Relaxed structures from a DFT study of the Si-terminated fluorite CoSi2(111) / C54 TiSi2(001) junction

They can include metastable forms and reference structures, such as a clean host or a free molecule. Learned potentials proposed many of the starting structures, and made any amorphous part.

The stack (27 Co, 94 Si and 20 Ti atoms), relaxed in r2SCAN under constraints:
141
Lattice="9.7297 0 0 -4.8862 8.4384 0 0 0 35" pbc="T T F"
Si 2.097 0.395 6.5
Si 8.348 1.601 6.5
Si 4.87 2.806 6.5
Si 1.393 4.011 6.5
Si -2.085 5.217 6.5
Si 4.166 6.422 6.5
Si 0.688 7.628 6.5
Co 6.262 1.2 7.317
Co 2.784 2.405 7.317
Co -0.694 3.611 7.317
Co 5.558 4.816 7.317
Co 2.08 6.022 7.317
Co -1.398 7.227 7.317
Co -4.876 8.433 7.317
Si 4.176 0.799 8.134
Si 0.698 2.005 8.134
Si 6.95 3.21 8.134
Si 3.472 4.416 8.134
Si -0.006 5.621 8.134
Si -3.484 6.827 8.134
Si 2.768 8.032 8.134
Si 6.262 1.2 9.624
Si 2.784 2.406 9.624
Si -0.694 3.611 9.624
Si 5.558 4.817 9.624
Si 2.08 6.022 9.624
Si -1.398 7.228 9.624
Si -4.876 8.433 9.624
Co 4.176 0.8 10.441
Co 0.698 2.005 10.441
Co 6.949 3.211 10.441
Co 3.471 4.416 10.441
Co -0.006 5.622 10.441
Co -3.484 6.827 10.441
Co 2.767 8.033 10.441
Si 2.089 0.399 11.258
Si 8.341 1.604 11.258
Si 4.863 2.81 11.258
Si 1.385 4.015 11.258
Si -2.093 5.221 11.258
Si 4.159 6.426 11.258
Si 0.681 7.632 11.258
Si 4.178 0.772 12.704
Si 0.693 1.976 12.746
Si 6.952 3.233 12.733
Si 3.444 4.445 12.715
Si -0.046 5.599 12.746
Si 2.749 8.069 12.721
Si -3.408 6.841 12.756
Co 4.837 2.783 13.522
Co 4.197 6.515 13.516
Co 8.293 1.627 13.637
Co 1.364 3.993 13.62
Co 0.671 7.603 13.561
Co 2.152 0.388 13.723
Co -2.077 5.216 13.888
Si 5.488 4.808 14.135
Si 2.777 2.442 14.31
Si 2.13 6.027 14.262
Si 0.037 0.082 14.397
Si 6.19 1.156 14.382
Si -0.684 3.58 14.383
Si -1.334 7.219 14.485
Si 4.859 2.823 15.756
Si 4.34 6.548 15.753
Si 0.743 7.49 15.817
Si 8.226 1.608 15.869
Si 1.216 4.175 15.896
Si 2.319 0.391 15.99
Si -1.543 5.207 16.225
Co 5.919 4.951 16.29
Co 2.286 5.983 16.544
Co 0.095 0.3 16.849
Co 5.96 1.105 16.849
Si 3.785 4.472 17.014
Co -1.108 7.375 17.082
Si 2.777 7.99 17.131
Si 1.73 2.343 17.181
Co -0.562 3.15 17.232
Si 6.801 3.179 17.286
Si -3.383 6.877 17.314
Ti 0.5 5.127 18.774
Si 2.908 6.237 18.843
Si 0.461 8.006 18.771
Ti 2.858 0.783 18.899
Si 5.283 2.12 18.939
Si 3.184 3.419 19.039
Ti 5.414 5.006 19.048
Si 4.975 7.76 19.045
Ti 7.772 0.965 19.065
Si 0.405 2.116 19.086
Si -1.793 6.505 19.082
Si -1.703 3.659 19.194
Si 0.525 3.672 21.049
Si 0.528 6.493 21.021
Ti 5.385 0.796 21.116
Si 2.964 2.158 21.142
Si 5.323 3.562 21.134
Ti 2.91 5.003 21.08
Ti -1.944 5.079 21.148
Si 2.831 7.787 21.107
Si -1.997 7.855 21.095
Ti 0.472 0.781 21.152
Si 7.797 2.226 21.197
Si 5.38 6.431 21.158
Si 6.633 0.121 23.24
Si 4.124 1.478 23.25
Ti 1.706 2.917 23.223
Si -0.664 4.349 23.226
Si 4.168 4.346 23.222
Si 1.644 5.706 23.209
Ti -0.732 7.133 23.218
Ti 4.123 7.139 23.246
Si 1.759 0.122 23.25
Si -0.744 1.499 23.254
Ti 6.563 2.917 23.268
Si -3.215 5.703 23.258
Si 4.177 0.12 25.371
Si 9.042 0.12 25.371
Si 1.686 1.495 25.371
Si 6.551 1.495 25.371
Ti -0.722 2.917 25.371
Ti 4.143 2.917 25.371
Si 1.734 4.339 25.371
Si 6.599 4.339 25.371
Si -0.757 5.714 25.371
Si 4.108 5.714 25.371
Ti -3.165 7.136 25.371
Ti 1.699 7.136 25.371
Ti 2.932 0.808 27.49
Ti 7.796 0.808 27.49
Si 0.523 2.23 27.49
Si 5.388 2.23 27.49
Si -1.968 3.605 27.49
Si 2.897 3.605 27.49
Ti 0.489 5.027 27.49
Ti 5.353 5.027 27.49
Si -1.92 6.449 27.49
Si 2.945 6.449 27.49
Si -4.411 7.824 27.49
Si 0.454 7.824 27.49

One of the parted halves (28 Co and 56 Si atoms), relaxed in r2SCAN with the first 42 atoms held:
84
Lattice="9.7297 0 0 -4.8862 8.4384 0 0 0 35" pbc="T T F"
Si 2.097 0.395 6.5
Si 8.348 1.601 6.5
Si 4.87 2.806 6.5
Si 1.393 4.011 6.5
Si -2.085 5.217 6.5
Si 4.166 6.422 6.5
Si 0.688 7.628 6.5
Co 6.262 1.2 7.317
Co 2.784 2.405 7.317
Co -0.694 3.611 7.317
Co 5.558 4.816 7.317
Co 2.08 6.022 7.317
Co -1.398 7.227 7.317
Co -4.876 8.433 7.317
Si 4.176 0.799 8.134
Si 0.698 2.005 8.134
Si 6.95 3.21 8.134
Si 3.472 4.416 8.134
Si -0.006 5.621 8.134
Si -3.484 6.827 8.134
Si 2.768 8.032 8.134
Si 6.262 1.2 9.624
Si 2.784 2.406 9.624
Si -0.694 3.611 9.624
Si 5.558 4.817 9.624
Si 2.08 6.022 9.624
Si -1.398 7.228 9.624
Si -4.876 8.433 9.624
Co 4.176 0.8 10.441
Co 0.698 2.005 10.441
Co 6.949 3.211 10.441
Co 3.471 4.416 10.441
Co -0.006 5.622 10.441
Co -3.484 6.827 10.441
Co 2.767 8.033 10.441
Si 2.089 0.399 11.258
Si 8.341 1.604 11.258
Si 4.863 2.81 11.258
Si 1.385 4.015 11.258
Si -2.093 5.221 11.258
Si 4.159 6.426 11.258
Si 0.681 7.632 11.258
Si 4.177 0.802 12.751
Si 0.699 2.007 12.752
Si 6.95 3.213 12.751
Si 3.472 4.419 12.751
Si -0.006 5.624 12.751
Si -3.484 6.829 12.751
Si 2.768 8.035 12.751
Co 2.09 0.402 13.565
Co 8.341 1.608 13.565
Co 4.863 2.814 13.565
Co 1.385 4.019 13.565
Co -2.093 5.225 13.566
Co 4.159 6.43 13.565
Co 0.682 7.635 13.565
Si 0.003 0.002 14.391
Si 6.254 1.208 14.391
Si 2.776 2.413 14.391
Si -0.701 3.618 14.391
Si 5.551 4.824 14.392
Si 2.073 6.029 14.392
Si -1.405 7.235 14.391
Si 2.09 0.402 15.875
Si 8.342 1.606 15.875
Si 4.864 2.813 15.875
Si 1.385 4.019 15.875
Si -2.092 5.224 15.875
Si 4.16 6.43 15.875
Si 0.683 7.635 15.874
Co 0.005 0.001 16.697
Co 6.256 1.206 16.697
Co 2.778 2.413 16.696
Co -0.701 3.617 16.697
Co 5.552 4.824 16.697
Co 2.075 6.029 16.698
Co -1.402 7.234 16.697
Si 4.169 0.809 17.41
Si 0.692 2.013 17.409
Si 6.943 3.219 17.411
Si 3.466 4.423 17.411
Si -0.012 5.628 17.41
Si -3.488 6.836 17.41
Si 2.763 8.041 17.411

One of the parted halves (40 Si and 20 Ti atoms), relaxed in r2SCAN with the first 24 atoms held:
60
Lattice="9.7297 0 0 -4.8862 8.4384 0 0 0 35" pbc="T T F"
Ti 2.008 1.052 25.288
Ti 6.873 1.052 25.288
Si -0.401 2.474 25.288
Si 4.464 2.474 25.288
Si 1.974 3.849 25.288
Si 6.839 3.849 25.288
Ti -0.435 5.271 25.288
Ti 4.43 5.271 25.288
Si -2.844 6.694 25.288
Si 2.021 6.694 25.288
Si -0.469 8.069 25.288
Si 4.396 8.069 25.288
Si 3.253 0.365 27.407
Si 8.118 0.365 27.407
Si 0.763 1.74 27.407
Si 5.628 1.74 27.407
Ti -1.646 3.162 27.407
Ti 3.219 3.162 27.407
Si 0.81 4.584 27.407
Si 5.675 4.584 27.407
Si -1.68 5.959 27.407
Si 3.185 5.959 27.407
Ti -4.089 7.381 27.407
Ti 0.776 7.381 27.407
Si 3.242 0.563 18.928
Si 8.109 0.566 18.929
Si 0.76 1.536 18.929
Si 5.62 1.535 18.928
Si 0.795 4.784 18.929
Si 5.664 4.785 18.929
Si -1.688 5.757 18.928
Si 3.175 5.754 18.928
Ti -1.65 3.161 18.987
Ti 3.212 3.16 18.987
Ti -4.093 7.379 18.986
Ti 0.767 7.379 18.987
Ti 0.783 3.16 20.958
Ti 5.648 3.16 20.957
Ti -1.659 7.38 20.959
Ti 3.205 7.38 20.957
Si 0.803 0.347 21.07
Si 5.669 0.348 21.07
Si 3.206 1.754 21.07
Si 8.072 1.754 21.07
Si -1.64 4.567 21.07
Si 3.225 4.567 21.07
Si 0.764 5.973 21.07
Si 5.628 5.974 21.07
Ti -0.428 1.051 23.169
Ti 4.437 1.051 23.169
Si 2.024 2.487 23.152
Si 6.889 2.487 23.151
Si -0.457 3.835 23.152
Si 4.407 3.835 23.152
Ti -2.871 5.27 23.169
Ti 1.994 5.27 23.169
Si -0.419 6.706 23.152
Si 4.446 6.706 23.151
Si -2.9 8.055 23.152
Si 1.964 8.054 23.152
